Relaxed structures: R-3m Sr3P2O8(01-12) on F-43m InP(110)

2 cells of Sr3P2O8(01-12) on 3 of InP(110), with [01-1-1] along [1-1-2]; the film is strained by −0.9% and −5.0% in the plane and +2.4% along its normal. The learned potential PET-MAD placed the film on the substrate, for up to three pairs of terminations. DFT then relaxed up to 6 Å on each side of the interface, with the rest of the substrate held and the rest of the film rigid, and the same atoms of each slab alone.

The interface (33 In, 80 O, 53 P and 30 Sr atoms), relaxed in r2SCAN+rVV10:
196
Lattice="4.162 5.886 0 -8.3241 5.886 0 0 0 57.6" pbc="T T F"
P -2.083 4.235 6.608
P 2.079 4.235 6.608
P -2.083 10.121 6.608
In -4.165 5.468 7.269
In -0.003 5.468 7.269
In -4.165 11.354 7.269
In -2.078 2.93 8.828
In -6.24 8.816 8.828
In -2.078 8.816 8.828
P 0.002 1.466 8.928
P -4.16 7.352 8.928
P 0.002 7.352 8.928
P -2.08 4.383 10.962
P 2.082 4.383 10.962
In -4.16 5.865 11.022
In 0.002 5.865 11.022
P -2.08 10.269 10.962
In -4.16 11.752 11.022
P 0 1.472 13.068
In -2.081 2.943 13.068
In 2.081 2.943 13.068
P -4.162 7.357 13.068
P 0 7.357 13.068
In -2.081 8.829 13.068
In 0 0 15.149
P -6.243 4.414 15.149
P -2.081 4.415 15.149
P 2.081 4.415 15.149
In -4.162 5.886 15.149
In 0 5.886 15.149
P 0 1.472 17.23
In -2.081 2.943 17.23
In 2.081 2.943 17.23
P -4.162 7.357 17.23
P 0 7.357 17.23
In -2.081 8.829 17.23
In 0 0 19.311
P -6.243 4.414 19.311
P -2.081 4.415 19.311
P 2.081 4.415 19.311
In -4.162 5.886 19.311
In 0 5.886 19.311
P 0 1.472 21.392
In -2.081 2.943 21.392
In 2.081 2.943 21.392
P -4.162 7.357 21.392
P 0 7.357 21.392
In -2.081 8.829 21.392
P 2.081 4.408 23.437
In -4.145 5.843 23.428
In -0.035 0.049 23.533
P -2.05 4.374 23.524
In 0.009 5.881 23.461
P -2.121 10.327 23.456
In 2.002 2.909 25.483
P -4.204 7.354 25.511
P 0.021 7.474 25.461
In -2.109 8.823 25.503
P 0.007 1.375 25.746
In -2.001 2.975 25.708
In -4.185 5.395 27.078
P 1.966 4.446 27.431
In -0.102 5.855 27.361
In -4.065 11.303 27.659
P -1.97 9.913 27.798
P -2.067 4.358 27.895
O -0.212 6.421 29.62
O -4.61 9.084 29.817
Sr -2.71 7.328 30.037
O -3.923 11.51 29.952
Sr 1.323 4.054 30.199
O -2.867 2.393 30.547
P -4.005 10.147 30.729
P 0.376 7.129 30.88
O -2.685 9.587 31.276
O -2.404 5.306 31.729
O 1.152 6.09 31.736
O -4.522 6.762 31.678
O -0.822 7.63 31.744
Sr -0.727 1.287 31.8
O -0.43 3.721 31.812
O -6.699 8.102 31.759
Sr -4.581 4.224 31.884
O -4.919 10.463 31.942
P -5.7 7.251 32.535
P -1.558 4.377 32.594
O -6.437 6.055 33.144
O -2.427 3.287 33.251
Sr 1.446 4.152 33.549
Sr -2.703 7.109 33.552
O -0.923 5.243 33.724
O -5.079 8.126 33.674
O 2.93 6.316 34.136
O -1.238 9.233 34.139
Sr 0.542 7.319 34.299
Sr -3.627 10.288 34.258
O 0.213 2.424 34.678
O -3.963 5.364 34.658
P -0.61 1.287 35.273
P -4.777 4.223 35.268
O 2.759 3.904 35.967
O 0.733 5.352 35.972
O -1.403 6.847 35.967
O -3.429 8.295 35.972
O -1.74 1.843 36.146
O -3.874 3.345 36.145
Sr -1.569 4.346 36.057
O -5.902 4.785 36.146
O -8.036 6.288 36.145
Sr -5.731 7.289 36.057
P 1.633 4.466 36.846
P -2.529 7.409 36.846
O 0.829 3.319 37.456
O -3.333 6.262 37.456
Sr 0.486 7.256 37.82
Sr -3.676 10.199 37.82
O 2.245 5.335 37.971
O -1.917 8.278 37.971
O -2.172 3.484 38.446
O -6.334 6.427 38.446
Sr -0.414 1.565 38.597
Sr -4.577 4.508 38.597
O -0.761 5.503 38.96
O -4.923 8.446 38.96
P -1.562 4.355 39.571
P -5.724 7.298 39.571
O 1.81 6.976 40.27
O -0.216 8.424 40.276
O -2.352 9.919 40.27
O -4.378 11.367 40.276
O -0.661 3.474 40.448
Sr 1.644 4.475 40.361
O -2.689 4.914 40.449
O -4.823 6.417 40.448
Sr -2.518 7.418 40.361
O -6.851 7.857 40.449
P 0.684 7.538 41.149
P -3.478 10.481 41.149
O -0.12 6.391 41.759
O -4.282 9.334 41.759
Sr -0.463 1.499 42.123
Sr -4.625 4.442 42.123
O -2.866 2.521 42.274
O -7.028 5.464 42.274
O 1.041 3.613 42.749
O -3.121 6.556 42.749
Sr -1.364 4.637 42.9
Sr -5.526 7.58 42.9
O 2.452 5.632 43.263
O -1.71 8.575 43.263
P 1.651 4.484 43.874
P -2.511 7.427 43.874
O 0.861 1.219 44.573
O -1.165 2.667 44.579
O -3.301 4.162 44.573
O -5.327 5.61 44.579
Sr 0.694 7.547 44.664
Sr -3.468 10.49 44.664
O 0.524 5.043 44.752
O -1.61 6.546 44.751
O -3.638 7.986 44.752
O -5.772 9.489 44.751
P -0.266 1.781 45.452
P -4.428 4.724 45.452
O 3.086 6.527 46.064
O -1.076 9.47 46.064
Sr -1.408 4.579 46.455
Sr -5.57 7.522 46.455
O 0.355 2.653 46.578
O -3.807 5.596 46.578
O 0.079 6.684 47.048
O -4.083 9.627 47.048
Sr 1.847 4.767 47.175
Sr -2.315 7.71 47.175
O -2.66 2.812 47.542
O -6.822 5.755 47.542
P 0.699 7.559 48.184
P -3.463 10.502 48.184
Sr -0.262 1.786 48.868
O -0.079 4.299 48.944
Sr -4.424 4.729 48.868
O -4.241 7.242 48.944
O -2.118 5.737 48.953
O 1.626 6.664 49.009
O -0.452 8.134 49.012
O -6.28 8.68 48.953
O -2.536 9.607 49.009
O -4.614 11.077 49.012
P -1.243 4.809 49.857
P -5.405 7.752 49.857
O -2.07 3.629 50.326
O -6.232 6.572 50.326
Sr 1.84 4.759 50.537
Sr -2.322 7.702 50.537
O -0.636 5.665 50.992
O -4.798 8.608 50.992

The strained slab of R-3m Sr3P2O8(01-12) alone (80 O, 20 P and 30 Sr atoms), relaxed in r2SCAN+rVV10:
130
Lattice="4.162 5.886 0 -8.3241 5.886 0 0 0 34.56" pbc="T T F"
O -4.271 9.049 6.642
O -0.131 6.154 6.678
Sr 1.54 4.184 7.094
Sr -2.646 7.096 7.096
O -6.692 4.95 7.196
O -2.697 2.164 7.321
P -3.634 9.942 7.727
P 0.469 7.016 7.806
O -4.795 10.715 8.427
O -2.501 5.226 8.644
O -0.714 7.661 8.598
O -6.651 8.184 8.617
O -0.395 3.802 8.656
O -4.561 6.724 8.653
Sr -0.688 1.372 8.847
Sr -4.825 4.262 8.807
O 1.215 6.092 8.828
O -2.987 9.045 8.836
P -1.564 4.347 9.474
P -5.732 7.286 9.454
O -2.351 3.185 10.103
O -6.545 6.131 10.061
Sr 1.417 4.173 10.499
Sr -2.74 7.118 10.482
O -0.978 5.228 10.621
O -5.155 8.166 10.609
O 2.925 6.265 11.089
O -1.232 9.222 11.085
Sr 0.527 7.315 11.197
Sr -3.62 10.253 11.182
O 0.182 2.402 11.573
O -3.976 5.357 11.585
P -0.619 1.265 12.207
P -4.777 4.215 12.208
O 0.733 5.345 12.908
O -1.403 6.841 12.902
O -3.429 8.288 12.908
O -5.565 9.784 12.902
Sr -1.569 4.339 12.993
Sr -5.731 7.282 12.993
O -1.739 1.836 13.081
O -3.874 3.338 13.08
O -5.901 4.779 13.081
O -8.036 6.281 13.08
P 1.633 4.459 13.781
P -2.529 7.402 13.781
O 0.829 3.313 14.391
O -3.333 6.256 14.391
Sr 0.486 7.249 14.755
Sr -3.676 10.192 14.755
O 2.246 5.329 14.906
O -1.916 8.272 14.906
O -2.172 3.477 15.382
O -6.334 6.42 15.382
Sr -0.414 1.559 15.532
Sr -4.576 4.502 15.532
O -0.761 5.497 15.895
O -4.923 8.44 15.895
P -1.562 4.348 16.506
P -5.724 7.292 16.506
O 1.81 6.97 17.205
O -0.216 8.417 17.211
O -2.352 9.913 17.205
O -4.378 11.36 17.211
Sr 1.644 4.468 17.296
Sr -2.518 7.411 17.296
O -0.661 3.467 17.383
O -2.689 4.908 17.384
O -4.823 6.41 17.383
O -6.851 7.851 17.384
P 0.684 7.531 18.084
P -3.478 10.474 18.084
O -0.12 6.385 18.694
O -4.282 9.328 18.694
Sr -0.463 1.492 19.058
Sr -4.625 4.435 19.058
O -2.866 2.514 19.209
O -7.028 5.458 19.209
O 1.041 3.606 19.685
O -3.121 6.549 19.685
Sr -1.364 4.631 19.836
Sr -5.526 7.574 19.836
O 2.452 5.625 20.199
O -1.71 8.569 20.199
P 1.651 4.477 20.809
P -2.511 7.42 20.809
O -1.165 2.66 21.514
O -3.301 4.156 21.508
O -5.327 5.603 21.514
O -7.463 7.099 21.508
Sr 0.695 7.54 21.599
Sr -3.467 10.483 21.599
O 0.524 5.037 21.687
O -1.61 6.539 21.686
O -3.638 7.98 21.687
O -5.772 9.482 21.686
P -0.265 1.774 22.387
P -4.428 4.717 22.387
O 3.086 6.521 23
O -1.076 9.464 23
Sr -1.408 4.572 23.39
Sr -5.57 7.515 23.39
O 0.355 2.646 23.514
O -3.807 5.589 23.514
O 0.079 6.678 23.983
O -4.083 9.621 23.983
Sr 1.847 4.761 24.11
Sr -2.315 7.704 24.11
O -2.66 2.805 24.477
O -6.822 5.748 24.477
P 0.699 7.553 25.119
P -3.463 10.496 25.119
Sr -0.262 1.78 25.803
Sr -4.424 4.723 25.803
O -0.079 4.292 25.88
O -2.117 5.73 25.888
O 1.627 6.657 25.944
O -4.241 7.235 25.88
O -0.452 8.127 25.947
O -6.279 8.673 25.888
O -2.535 9.6 25.944
O -4.614 11.07 25.947
P -1.242 4.803 26.792
P -5.404 7.746 26.792
O -2.07 3.623 27.261
O -6.232 6.566 27.261
Sr 1.84 4.753 27.472
Sr -2.322 7.696 27.472
O -0.636 5.658 27.927
O -4.798 8.601 27.927
